Computed properties of Ag3AuHg2O8 (P-1)

This crystal was derived from Ag2HgO4 (I41/a; itself a constructed crystal) by replacing 25% of the Ag by Au in an ordered pattern.

Method
Structure relaxed by r2SCAN in the program VASP. Also run on that structure: the hybrid HSE06 (VASP). Relaxed separately: PBEsol (VASP).

Computing times, on virtual CPUs of a shared Intel Xeon server
Method | k-points | One run
r2SCAN (VASP) | 6×6×6 | 4.3 min on 12 CPUs
PBEsol (VASP) | 6×6×6 | 3.4 min on 6 CPUs
mBJ (VASP) | 6×6×6 | 23 min on 8 CPUs
HSE12 (VASP) | 3×3×3 | 20 min on 16 CPUs
HSE06 (VASP) | 3×3×3 | 17 min on 16 CPUs
One run is the wall time to compute the 14-atom cell from scratch, at fixed geometry with those k-points, plus any analysis of its bands, orbitals and charges, which differs between methods. Semilocal runs correct the energies, forces and stresses of HSE12 (VASP) and HSE06 (VASP) for a coarse k-mesh, and a single run's time leaves them out.

Spin-orbit coupling is left out of the properties listed below, though the crystal holds Hg. The HSE06 k-mesh is coarse, which can put its gap about 0.05 eV off.

Structure
{"space_group": "P-1 (No. 2)", "abc_angstrom": [5.973, 5.987, 6.583], "angles": [116.47, 116.39, 90.89], "sites": [["O", "2i", 0.3697, 0.4829, 0.1561], ["O", "2i", 0.0127, 0.717, 0.3434], ["O", "2i", 0.7847, 0.1741, 0.1525], ["O", "2i", 0.3287, 0.1303, 0.346], ["Au", "1h", 0.5, 0.5, 0.5], ["Ag", "1c", 0, 0.5, 0], ["Ag", "1g", 0, 0.5, 0.5], ["Ag", "1a", 0, 0, 0], ["Hg", "2i", 0.3726, 0.1223, 0.7495]]}

Properties
Property | r2SCAN | HSE06 | PBEsol
Band gap (eV) | 0.86 | 1.85 | 0.63
Formation energy (eV/atom) | −0.234 | n/a | −0.225
Volume per atom (Å³) | 12.99 | n/a | 12.81
Harmonic-mean electron mass (m_e) | 2.863 | n/a | 1.228

In r2SCAN the gap is indirect; the valence edge is mainly O p; the conduction edge is mainly O p and Ag d.

Stability
At 0 K, the machine-learned potential MACE-MPA-0 finds no imaginary vibration at the zone centre. Its r2SCAN energy of mixing from Ag2HgO4 and Au2HgO4 in the I41/a structure is −4 meV/atom.